Relaxed structures: amorphous W62Mo38

A learned potential made each cell by melting and quenching, and DFT then relaxed it at 0 K.

A cell of the glass, with its volume free (38 Mo and 62 W atoms), relaxed in r2SCAN:
100
Lattice="11.7847 0 0 0 11.7847 0 0 0 11.7847" pbc="T T T"
Mo 7.227 9.637 0.056
W 6.226 4.588 0.439
Mo 3.571 5.728 0.421
W 11.74 11.455 0.502
Mo 4.565 1.264 0.656
W 10.596 5.198 0.808
Mo 1.804 9.375 0.938
Mo 8.602 2.725 1.153
W 8.655 7.44 1.247
Mo 11.072 8.214 1.229
W 6.009 7.281 1.262
W 4.781 10.282 1.543
W 2.456 0.164 1.672
W 6.922 0.283 1.797
Mo 3.304 7.719 1.852
Mo 9.355 10.364 1.881
Mo 0.934 2.31 2.013
Mo 3.365 3.554 1.971
W 1.04 5.488 2.152
W 10.224 1.138 2.409
Mo 8.004 4.871 2.455
W 6.003 2.684 2.73
Mo 7.13 9.299 2.825
Mo 0.143 10.44 2.848
W 5.324 5.401 2.988
W 10.706 3.79 3.056
Mo 10.252 6.468 3.289
W 0.934 7.981 3.359
W 3.582 1.411 3.702
Mo 2.801 10.113 3.651
W 2.931 5.935 3.844
W 4.938 8.264 3.788
W 9.676 8.862 4.024
W 8.415 2.348 4.078
W 7.495 6.846 4.127
W 1.044 0.716 4.265
Mo 1.45 3.679 4.252
W 5.327 11.082 4.317
W 7.846 11.356 4.354
W 10.342 11.649 4.611
Mo 4.148 3.607 4.959
W 6.68 4.376 5.084
Mo 0.297 6.206 5.13
W 9.326 4.911 5.206
Mo 6.326 1.734 5.462
Mo 10.831 2.5 5.455
W 0.247 9.561 5.533
W 4.876 6.393 5.72
W 2.395 7.963 5.673
W 7.007 8.822 5.707
Mo 2.493 11.17 6.008
Mo 9.784 7.325 6.244
Mo 4.436 9.509 6.248
W 1.764 2.213 6.321
W 9.26 10.123 6.442
W 2.443 5.169 6.558
W 8.907 1.031 6.7
Mo 4.306 1.13 6.784
W 11.595 4.533 6.999
W 8.223 3.52 7.054
W 11.597 11.765 7.066
W 6.643 11.026 7.159
W 6.984 6.208 7.294
W 4.638 4.261 7.719
Mo 3.793 7.343 7.906
W 0.613 7.002 7.996
W 1.68 9.655 8.199
W 6.701 1.645 8.271
W 10.886 9.22 8.344
Mo 11.275 2.278 8.373
Mo 9.32 5.599 8.4
Mo 8.413 8.647 8.408
W 2.068 0.604 8.486
W 5.991 8.559 8.58
W 4.173 10.522 8.631
W 2.135 3.196 8.806
W 8.917 11.373 8.911
W 6.721 4.232 9.345
W 2.43 5.598 9.448
W 4.409 1.514 9.573
W 8.96 2.21 9.746
W 11.321 4.69 9.805
W 11.469 11.741 9.77
Mo 5.112 6.228 9.992
W 2.772 8.139 10.203
W 7.51 6.982 10.375
W 6.131 11.445 10.361
Mo 10.239 7.095 10.457
Mo 0.397 9.209 10.58
Mo 4.082 3.705 10.8
W 3.027 11.018 10.911
Mo 8.695 4.621 11.006
Mo 9.619 9.585 10.966
W 1.89 1.599 11.118
Mo 4.963 8.895 11.083
Mo 6.651 2.169 11.279
Mo 0.925 6.705 11.458
Mo 10.937 2.394 11.631
W 1.377 4.057 11.556
W 9.003 0.3 11.671

A cell of the glass, with its volume free (38 Mo and 62 W atoms), relaxed in r2SCAN:
100
Lattice="11.7852 0 0 0 11.7852 0 0 0 11.7852" pbc="T T T"
W 0.465 6.505 0.391
W 3.175 6.891 0.355
W 5.472 0.09 0.51
W 5.433 4.734 0.487
W 0.986 11.138 0.532
Mo 2.508 4.291 0.724
Mo 0.715 2.404 1.074
W 9.803 6.043 1.146
W 10.744 9.102 1.284
W 7.209 2.217 1.353
W 5.631 7.456 1.392
W 8.273 11.124 1.493
W 1.764 8.615 1.633
Mo 4.049 2.278 1.708
W 9.735 3.223 2.021
W 10.845 0.368 2.058
W 8.321 8.223 2.195
Mo 5.91 9.814 2.162
W 7.438 5.202 2.319
W 3.408 11.079 2.291
W 0.094 4.693 2.388
W 4.554 5.431 2.884
Mo 2.038 6.193 2.86
W 6.127 0.484 2.997
Mo 1.587 0.996 3.056
Mo 3.722 8.358 3.232
W 0.671 10.158 3.243
W 5.759 3.16 3.381
W 11.262 7.467 3.371
W 2.55 3.594 3.741
W 9.862 10.024 3.704
W 8.91 0.783 3.771
Mo 9.702 5.464 3.899
W 6.118 7.678 4.048
Mo 11.404 2.675 4.133
W 8.249 3.289 4.336
W 3.997 1.175 4.387
W 7.456 10.154 4.399
W 4.92 10.422 4.816
W 1.581 7.913 4.943
W 11.386 0.226 5.018
W 8.885 7.833 5.065
W 2.263 10.671 5.129
Mo 6.832 5.544 5.205
Mo 0.841 4.992 5.255
W 3.65 6.068 5.26
Mo 6.888 1.117 5.443
W 4.71 3.688 5.656
Mo 11.316 9.442 5.849
Mo 1.975 1.732 5.85
Mo 9.993 4.142 6.225
Mo 9.527 1.666 6.395
Mo 11.202 6.798 6.355
Mo 3.926 8.488 6.423
W 9.034 10.818 6.529
Mo 6.87 8.247 6.709
W 4.84 1.376 6.924
W 7.185 3.585 6.931
Mo 6.289 10.807 7.043
Mo 2.595 3.998 7.093
W 8.549 5.851 7.425
W 3.444 10.913 7.382
Mo 2.148 6.464 7.454
W 0.631 11.683 7.452
Mo 0.127 2.448 7.582
W 5.35 6.087 7.573
Mo 1.364 8.982 7.598
Mo 9.677 8.183 7.893
Mo 7.326 1.253 8.22
Mo 11.618 4.809 8.237
W 4.746 3.417 8.542
W 2.744 1.435 8.657
W 9.832 0.684 8.909
Mo 5.298 9.3 8.874
W 9.341 3.312 9.046
Mo 11.087 10.059 8.968
W 8.034 10.257 9.051
W 7.428 7.535 9.188
Mo 0.285 6.905 9.438
W 3.107 8.04 9.382
W 5.142 0.03 9.647
Mo 6.74 4.8 9.554
W 2.209 10.804 9.767
Mo 1.737 3.409 9.993
W 3.594 5.239 9.959
W 9.586 5.805 10.018
W 0.364 1.173 10.155
Mo 5.32 7.143 10.535
Mo 9.755 8.311 10.743
W 7.601 0.742 10.816
W 5.106 2.494 10.893
Mo 0.857 8.912 10.859
W 9.96 10.858 11.239
Mo 11.306 4.103 11.292
W 6.95 9.542 11.368
W 8.228 3.942 11.545
Mo 2.901 0.948 11.559
W 9.896 1.751 11.56
Mo 7.593 6.662 11.694
W 3.896 9.609 11.667

A cell of the glass, with its volume free (38 Mo and 62 W atoms), relaxed in r2SCAN:
100
Lattice="11.7811 0 0 0 11.7811 0 0 0 11.7811" pbc="T T T"
Mo 2.582 6.43 0.132
Mo 11.018 3.915 0.377
W 7.1 6.158 0.404
W 10.335 10.853 0.651
W 4.552 2.159 0.815
W 6.136 8.905 0.768
W 1.436 10.712 0.753
W 1.885 3.675 0.861
Mo 9.092 8.202 0.934
W 0.068 1.483 1.261
Mo 4.524 4.689 1.328
W 0.267 6.31 1.421
Mo 8.473 0.993 1.473
W 4.49 7.259 1.749
W 6.064 11.732 1.855
W 2.634 0.944 2.136
Mo 6.986 4.097 2.052
W 9.461 5.623 2.197
W 3.86 10.167 2.196
W 8.296 10.046 2.386
Mo 10.982 9.042 2.57
W 1.863 8.426 2.661
W 9.497 2.914 2.909
W 0.311 4.226 2.852
Mo 6.909 7.112 2.873
W 2.596 5.83 3.123
W 3.285 3.17 3.358
Mo 0.978 11.193 3.359
W 10.165 0.063 3.474
Mo 6.081 9.604 3.702
W 4.824 0.664 4.14
Mo 0.118 2.069 4.074
Mo 6.563 2.751 4.108
W 5.281 5.248 4.061
Mo 9.206 7.552 4.063
W 7.661 0.324 4.199
W 0.166 6.765 4.194
W 4.109 7.903 4.299
Mo 8.014 5.113 4.501
Mo 3.045 10.315 4.759
Mo 10.597 4.662 4.885
W 0.058 9.504 5.017
Mo 1.837 4.412 5.346
W 2.2 1.288 5.391
W 8.943 9.793 5.356
W 9.201 2.428 5.628
W 6.374 7.61 5.583
W 4.391 3.08 5.766
Mo 2.062 7.594 5.943
W 11.38 0.216 5.972
W 6.199 10.691 6.042
Mo 4.011 5.839 6.318
Mo 10.651 7.621 6.321
Mo 6.418 1.728 6.59
W 6.758 4.544 6.568
W 0.112 2.846 6.703
W 8.527 0.177 6.884
Mo 4.014 0.359 6.877
Mo 4.472 9.084 6.944
Mo 8.259 7.022 7.028
Mo 1.783 10.136 7.045
Mo 9.444 4.624 7.172
W 0.292 5.343 7.436
W 2.679 3.149 7.719
W 10.728 10.383 7.879
W 7.734 9.429 8.056
W 1.353 0.658 8.22
Mo 5.709 6.905 8.15
W 10.382 1.606 8.283
W 0.58 7.809 8.417
Mo 5.142 4.21 8.5
W 2.672 5.669 8.535
W 6.255 11.538 8.718
W 7.75 2.602 8.779
W 10.008 6.854 8.874
W 3.094 8.179 9.065
W 3.569 10.91 9.17
W 4.618 1.738 9.384
Mo 7.679 5.277 9.399
Mo 10.234 4.095 9.549
W 8.916 11.699 9.573
Mo 0.844 3.06 9.695
Mo 5.475 9.202 9.792
W 1.163 9.999 9.798
W 7.624 7.762 10.184
Mo 10.067 9.23 10.176
W 11.601 0.204 10.399
W 0.625 5.775 10.351
Mo 3.35 3.922 10.573
Mo 4.946 6.534 10.669
Mo 2.306 1.145 11.032
W 5.993 3.777 10.959
Mo 6.869 1.303 11.107
W 9.836 1.821 11.12
W 9.831 6.243 11.334
W 7.563 10.455 11.277
W 4.653 11.383 11.472
W 0.354 8.29 11.621
W 3.281 8.982 11.615
Mo 8.453 3.795 11.735

A cell of the glass, with its volume free (38 Mo and 62 W atoms), relaxed in r2SCAN:
100
Lattice="11.7689 0 0 0 11.7689 0 0 0 11.7689" pbc="T T T"
W 1.014 2.389 0.111
Mo 5.255 8.551 0.257
W 9.204 10.311 0.694
Mo 2.642 8.834 0.795
W 1.628 11.529 0.819
W 6.028 1.594 1.071
Mo 6.559 6.298 1.147
Mo 10.769 0.55 1.17
W 3.86 6.102 1.203
Mo 4.695 10.721 1.519
W 3.561 3.259 1.837
W 8.899 7.704 1.909
W 11.595 9.213 1.869
W 1.412 4.786 2.053
Mo 8.867 4.839 2.107
W 11.117 6.364 2.145
Mo 8.522 2.143 2.178
W 11.078 3.179 2.419
Mo 7.631 11.487 2.508
W 1.636 1.629 2.616
W 6.139 3.811 2.594
W 1.889 7.415 2.863
W 4.435 8.114 2.868
Mo 4.313 0.91 3.026
Mo 6.989 8.913 3.04
W 2.275 10.33 3.089
Mo 11.551 11.524 3.391
W 3.931 5.308 3.743
W 6.876 6.156 3.73
Mo 9.434 9.904 3.772
W 6.693 1.557 4.182
Mo 5.072 10.334 4.233
Mo 1.82 3.607 4.387
W 8.589 3.711 4.417
W 9.305 7.026 4.411
Mo 11.042 4.916 4.512
Mo 11.672 8.376 4.468
W 4.271 2.758 4.783
Mo 11.607 2.09 4.939
Mo 2.325 0.304 5
W 9.405 0.832 4.992
W 1.683 6.253 5.33
W 4.907 7.24 5.291
W 2.76 9.076 5.285
Mo 7.532 10.98 5.646
Mo 6.099 4.511 5.702
Mo 7.405 8.296 5.746
W 0.023 10.763 5.775
W 4.95 0.497 6.12
Mo 8.436 5.544 6.443
W 3.406 4.82 6.564
W 7.625 2.197 6.708
W 10.978 6.307 6.707
W 9.808 8.985 6.811
W 5.158 9.699 6.813
W 10.029 3.298 6.879
Mo 2.473 1.905 6.989
W 0.799 4.037 6.975
Mo 0.941 8.315 6.98
W 11.737 1.145 7.417
W 2.601 10.649 7.442
W 5.163 2.712 7.477
W 3.394 7.538 7.599
W 9.405 11.697 7.607
Mo 5.962 6.813 7.709
W 7.455 9.365 8.325
W 0.004 10.364 8.434
Mo 6.865 0.102 8.466
W 7.478 4.379 8.658
Mo 8.746 7.156 8.699
W 1.496 5.831 8.789
W 4.31 0.405 8.91
W 4.579 4.901 8.898
W 10.198 4.974 9.024
W 11.302 7.741 9.14
W 9.074 2.202 9.162
Mo 2.925 2.965 9.207
W 5.031 9.205 9.337
Mo 0.212 3.09 9.408
W 1.99 8.817 9.501
W 1.681 0.513 9.642
W 9.476 9.919 9.758
Mo 6.016 2.179 9.939
W 10.873 0.53 10.326
W 6.402 6.468 10.321
W 3.65 6.915 10.393
W 3.383 10.541 10.836
Mo 6.347 11.044 11.012
W 2.428 4.531 11.16
Mo 7.624 8.545 11.242
W 0.19 9.895 11.151
Mo 8.854 5.746 11.278
W 8.268 0.883 11.379
Mo 5.027 4.137 11.44
W 11.511 5.011 11.507
W 10.3 7.788 11.464
Mo 3.735 1.485 11.566
Mo 10.003 2.987 11.617
Mo 7.506 3.689 11.595
Mo 1.159 7.074 11.711

A cell of the glass, with its volume free (38 Mo and 62 W atoms), relaxed in r2SCAN:
100
Lattice="11.7783 0 0 0 11.7783 0 0 0 11.7783" pbc="T T T"
W 2.086 5.063 0.058
W 9.675 3.773 0.254
Mo 2.055 9.665 0.496
W 6.257 7.104 0.56
W 9.35 9.748 0.592
W 11.481 11.276 0.719
Mo 2.988 2.255 0.764
W 4.613 4.473 1.019
Mo 7.161 11.554 0.997
Mo 9.441 1.027 1.186
W 3.723 7.186 1.183
W 0.404 2.335 1.327
Mo 1.193 7.168 1.608
Mo 7.117 3.062 1.708
Mo 4.917 9.599 1.763
W 11.408 4.989 1.968
W 8.426 5.498 2.015
W 2.223 11.671 2.076
Mo 4.962 0.977 2.227
W 10.167 7.509 2.181
Mo 7.585 8.397 2.459
W 2.135 4.238 2.644
Mo 9.783 3.061 2.809
W 5.998 5.848 2.853
W 0.035 9.543 2.87
Mo 9.314 10.469 3.066
W 11.378 0.792 3.329
W 2.595 8.859 3.399
Mo 6.614 10.852 3.547
Mo 8.093 1.228 3.643
Mo 3.45 6.144 3.573
W 4.687 3.442 3.68
W 2.589 1.825 3.954
W 0.672 6.579 4.022
Mo 4.049 11.005 4.106
W 0.16 3.506 4.317
W 7.547 3.904 4.264
Mo 5.147 8.281 4.289
Mo 9.98 5.295 4.389
Mo 1.524 11.141 4.685
W 10.047 8.064 4.751
W 7.6 6.57 4.943
W 5.506 1.361 5.037
Mo 10.575 11.06 5.258
W 7.857 9.241 5.386
W 2.344 4.366 5.519
Mo 5.214 5.397 5.457
W 9.779 2.364 5.586
W 0.626 8.717 5.612
W 8.158 0.089 6.072
Mo 0.779 1.593 6.058
Mo 2.739 6.896 6.12
Mo 5.659 10.411 6.069
W 11.777 5.95 6.443
W 3.173 9.349 6.444
W 6.595 3.342 6.568
W 3.371 0.131 6.802
W 9.17 4.708 6.813
W 5.801 7.75 6.856
Mo 3.698 2.646 7.078
W 0.865 10.86 7.244
W 8.681 7.28 7.395
Mo 10.086 9.641 7.429
W 6.043 0.798 7.513
W 10.504 0.557 7.797
Mo 11.305 3.325 7.765
Mo 4.185 5.042 7.824
W 6.785 5.437 8.139
W 7.519 9.957 8.145
W 8.502 2.075 8.24
W 0.901 8.187 8.18
W 3.692 7.612 8.541
W 1.39 1.422 8.66
Mo 1.692 5.43 8.727
W 10.907 6.312 8.839
W 5.013 10.078 8.765
W 5.899 3.094 9.256
Mo 2.523 10.246 9.334
W 4.014 0.905 9.397
W 9.225 4.336 9.528
Mo 6.652 7.574 9.487
W 9.437 8.633 9.737
Mo 11.769 10.657 9.813
W 6.599 0.207 9.965
W 3.223 3.361 9.987
W 9.218 11.337 10.163
Mo 10.728 1.61 10.402
W 0.501 3.544 10.418
W 4.467 5.845 10.452
W 1.909 7.504 10.594
Mo 4.353 8.67 10.922
W 8.044 2.094 10.967
Mo 1.698 0.642 11.077
Mo 6.994 4.749 11.145
W 6.909 9.507 11.164
Mo 11.269 5.929 11.321
W 11.45 8.515 11.511
Mo 8.759 6.869 11.579
W 4.35 11.269 11.636
Mo 5.439 2.111 11.665

A cell of the glass, with its volume free (38 Mo and 62 W atoms), relaxed in r2SCAN:
100
Lattice="11.7761 0 0 0 11.7761 0 0 0 11.7761" pbc="T T T"
W 1.171 8.739 0.188
W 10.113 2.298 0.357
W 1.959 5.517 0.404
W 11.12 6.739 0.401
W 7.337 0.782 0.558
Mo 9.273 4.856 0.558
Mo 4.077 9.739 0.579
Mo 8.498 7.582 0.761
W 11.627 11.305 0.807
Mo 1.045 2.362 0.868
W 5.87 7.826 1.437
W 4.881 0.297 1.475
W 3.486 2.94 1.594
W 4.747 5.391 1.589
W 0.045 4.445 2.018
Mo 3.256 7.709 1.998
W 10.385 8.99 2.136
W 7.081 10.02 2.087
W 9.34 11.702 2.08
Mo 6.025 2.764 2.295
Mo 2.231 0.284 2.488
W 8.678 2.751 2.526
W 7.215 5.438 2.458
W 0.627 7.149 2.541
Mo 11.364 1.579 2.705
W 1.494 9.624 2.665
W 9.822 5.947 3.033
W 2.643 5.397 3.3
W 4.399 10.067 3.433
Mo 6.89 0.293 3.578
W 8.174 7.833 3.581
W 4.113 1.315 3.878
W 1.835 2.846 3.856
W 11.481 11.096 3.898
W 5.038 7.084 3.971
W 10.775 3.547 4.314
W 4.764 4.154 4.293
W 8.972 10.272 4.343
Mo 2.152 7.953 4.609
Mo 8.08 3.942 4.741
Mo 0.451 5.581 4.707
Mo 11.113 8.468 4.876
W 9.44 1.215 4.955
W 6.528 9.418 5.009
W 2.233 11.078 5.182
Mo 6.331 2.072 5.284
Mo 7.086 6.179 5.266
Mo 0.268 1.508 5.71
W 9.902 6.23 5.767
Mo 5.116 11.52 5.764
W 4.024 8.927 5.944
W 1.975 4.114 6.33
Mo 3.891 5.882 6.328
W 3.122 1.608 6.406
W 8.524 8.583 6.541
Mo 10.745 10.595 6.526
W 7.899 11.611 6.522
W 10.33 3.52 6.799
Mo 1.209 6.832 6.78
Mo 5.978 4.299 6.86
W 6.033 7.559 7.123
Mo 8.012 2.538 7.261
W 1.244 9.28 7.282
W 1.172 0.052 7.814
W 3.771 10.738 7.841
W 8.345 5.543 7.855
W 10.242 0.928 7.968
W 5.566 1.385 7.991
W 10.525 7.983 8.068
W 6.444 10.212 8.072
Mo 11.477 5.324 8.175
W 0.916 2.776 8.257
Mo 3.307 7.82 8.33
W 3.924 3.511 8.359
Mo 9.04 10.287 8.738
W 5.281 6.019 9.001
Mo 2.375 5.384 9.094
Mo 3.126 0.976 9.281
Mo 6.73 3.737 9.325
W 7.826 7.909 9.394
Mo 7.563 0.914 9.488
W 9.709 3.205 9.486
W 11.701 10.331 9.59
W 0.764 7.398 9.783
Mo 5.25 8.747 9.861
W 2.551 9.823 9.925
W 9.678 6.184 10.07
Mo 0.163 1.376 10.222
Mo 5.187 11.35 10.403
W 2.404 3.042 10.656
Mo 11.74 4.368 10.728
W 9.629 0.102 10.812
Mo 5.076 2.01 11.026
Mo 4.46 4.542 10.988
W 3.599 7.204 11.099
Mo 10.079 9.022 11.073
Mo 7.433 10.06 11.129
Mo 6.728 6.149 11.246
W 2.412 0.151 11.683
W 7.258 3.431 11.773
